Relaxed structures: I41/amd TaBO4(100) on P63/mmc MoS2(0001)

1 cell of TaBO4(100) on 4 of MoS2(0001), with [001] along [1-100]; the film is strained by +2.4% and +0.2% in the plane and −0.1% along its normal. The learned potential PET-MAD placed the film on the substrate, for up to three pairs of terminations. DFT then relaxed up to 6 Å on each side of the interface, with the rest of the substrate held and the rest of the film rigid, and the same atoms of each slab alone.

The interface (12 B, 16 Mo, 48 O, 32 S and 12 Ta atoms), relaxed in r2SCAN+rVV10:
120
Lattice="0 5.4989 0 -6.3495 0 0 0 0 56" pbc="T T F"
S -4.763 0.918 7.223
S -1.589 0.918 7.223
S -3.176 3.667 7.223
S -0.001 3.667 7.223
Mo -3.177 1.833 8.778
Mo -0.002 1.833 8.778
Mo -4.764 4.583 8.778
Mo -1.59 4.583 8.778
S -4.764 0.918 10.334
S -1.589 0.918 10.334
S -3.177 3.668 10.334
S -0.002 3.668 10.334
S -3.175 1.833 13.384
S 0 1.833 13.384
S -4.762 4.582 13.384
S -1.587 4.582 13.384
Mo -4.762 0.916 14.94
Mo -1.587 0.916 14.94
Mo -3.175 3.666 14.94
Mo 0 3.666 14.94
S -3.175 1.833 16.495
S 0 1.833 16.495
S -4.762 4.582 16.495
S -1.587 4.582 16.495
S -4.762 0.916 19.585
S -1.587 0.916 19.585
S -3.175 3.666 19.585
S 0 3.666 19.585
Mo -3.175 1.833 21.141
Mo 0 1.833 21.141
Mo -4.762 4.582 21.141
Mo -1.587 4.582 21.141
S -4.762 0.916 22.697
S -1.587 0.916 22.697
S -3.175 3.666 22.697
S 0 3.666 22.697
S -3.172 0.015 25.742
S -0.001 0.015 25.742
S -4.761 2.743 25.768
S -1.586 2.743 25.768
Mo -3.173 1.832 27.323
Mo 0 1.832 27.323
Mo -4.761 4.593 27.29
Mo -1.586 4.591 27.294
S -6.347 5.489 28.835
S -3.175 5.49 28.835
S -4.761 2.774 28.884
S -1.586 2.76 28.885
O -1.586 0.487 31.166
O -4.76 5.203 31.175
B -4.761 0.771 32.136
O -5.862 1.788 32.107
O -3.658 1.787 32.109
O -2.688 3.902 32.105
O -0.484 3.902 32.103
B -1.585 4.92 32.131
Ta -1.585 2.095 32.253
Ta -4.76 3.595 32.257
O -1.583 0.33 33.365
O -4.763 5.36 33.37
O -1.585 2.547 34.211
O -4.76 3.142 34.213
Ta -1.585 0.771 35.329
O -5.888 1.199 35.334
O -3.633 1.193 35.329
B -4.757 2.144 35.332
B -1.589 3.545 35.331
O -2.712 4.497 35.328
O -0.457 4.49 35.333
Ta -4.761 4.918 35.331
O -1.603 2.57 36.432
O -4.743 3.12 36.432
O -1.574 0.371 37.314
O -4.771 5.318 37.314
B -4.761 0.796 38.421
O -3.627 1.748 38.424
O -5.876 1.753 38.419
Ta -1.588 2.162 38.422
Ta -4.76 3.528 38.421
O -2.717 3.94 38.425
O -0.468 3.938 38.42
B -1.583 4.894 38.422
O -1.568 0.37 39.529
O -4.778 5.319 39.529
O -1.596 2.568 40.411
O -4.749 3.121 40.411
Ta -1.586 0.779 41.519
O -5.892 1.19 41.523
O -3.643 1.188 41.517
B -4.758 2.145 41.519
B -1.586 3.546 41.519
O -2.701 4.503 41.517
O -0.452 4.497 41.521
Ta -4.762 4.911 41.519
O -1.603 2.57 42.627
O -4.743 3.12 42.627
O -1.574 0.371 43.509
O -4.771 5.318 43.509
B -4.763 0.793 44.612
O -5.885 1.746 44.607
O -3.633 1.74 44.608
Ta -1.587 2.171 44.615
Ta -4.759 3.518 44.614
O -2.711 3.949 44.609
O -0.46 3.944 44.608
B -1.582 4.896 44.611
O -1.584 0.39 45.726
O -4.763 5.299 45.726
O -1.586 2.613 46.579
O -4.761 3.074 46.579
Ta -1.586 0.867 47.682
Ta -4.761 4.82 47.682
B -4.76 2.165 47.844
B -1.586 3.522 47.845
O -5.862 1.151 47.857
O -3.659 1.151 47.856
O -2.686 4.537 47.856
O -0.483 4.535 47.857
O -1.587 2.443 48.8
O -4.761 3.245 48.8

The strained slab of I41/amd TaBO4(100) alone (12 B, 48 O and 12 Ta atoms), relaxed in r2SCAN+rVV10:
72
Lattice="0 5.4989 0 -6.3495 0 0 0 0 30.72" pbc="T T F"
O -1.586 0.5 6.54
O -4.76 5.189 6.54
B -4.761 0.771 7.493
O -5.859 1.794 7.474
O -3.662 1.793 7.476
O -2.684 3.897 7.476
O -0.488 3.896 7.474
B -1.585 4.919 7.493
Ta -1.586 2.082 7.649
Ta -4.761 3.607 7.649
O -1.583 0.323 8.75
O -4.763 5.367 8.75
O -1.586 2.543 9.603
O -4.76 3.147 9.603
Ta -1.585 0.769 10.717
O -5.888 1.2 10.723
O -3.633 1.194 10.718
B -4.757 2.147 10.722
B -1.589 3.544 10.722
O -2.713 4.496 10.718
O -0.458 4.49 10.723
Ta -4.761 4.921 10.717
O -1.603 2.57 11.822
O -4.743 3.12 11.821
O -1.574 0.371 12.703
O -4.771 5.318 12.703
B -4.761 0.797 13.811
O -3.627 1.748 13.813
O -5.876 1.754 13.809
Ta -1.588 2.162 13.811
Ta -4.761 3.529 13.811
O -2.717 3.94 13.815
O -0.469 3.938 13.809
B -1.584 4.895 13.811
O -1.568 0.371 14.919
O -4.778 5.32 14.919
O -1.597 2.569 15.801
O -4.749 3.121 15.801
Ta -1.586 0.779 16.909
O -5.892 1.191 16.912
O -3.643 1.188 16.907
B -4.758 2.145 16.909
B -1.587 3.546 16.908
O -2.701 4.503 16.906
O -0.452 4.498 16.911
Ta -4.763 4.912 16.909
O -1.603 2.57 18.017
O -4.743 3.12 18.017
O -1.574 0.371 18.898
O -4.771 5.318 18.899
B -4.763 0.794 20.001
O -5.886 1.746 19.997
O -3.633 1.74 19.998
Ta -1.587 2.172 20.005
Ta -4.76 3.518 20.004
O -2.711 3.949 19.999
O -0.46 3.944 19.997
B -1.582 4.897 20.001
O -1.585 0.39 21.116
O -4.763 5.3 21.116
O -1.586 2.613 21.969
O -4.762 3.075 21.969
Ta -1.586 0.868 23.071
Ta -4.762 4.821 23.072
O -5.862 1.152 23.246
O -3.659 1.152 23.246
B -4.761 2.166 23.234
B -1.586 3.522 23.235
O -2.687 4.537 23.246
O -0.483 4.536 23.246
O -1.587 2.444 24.19
O -4.761 3.245 24.19
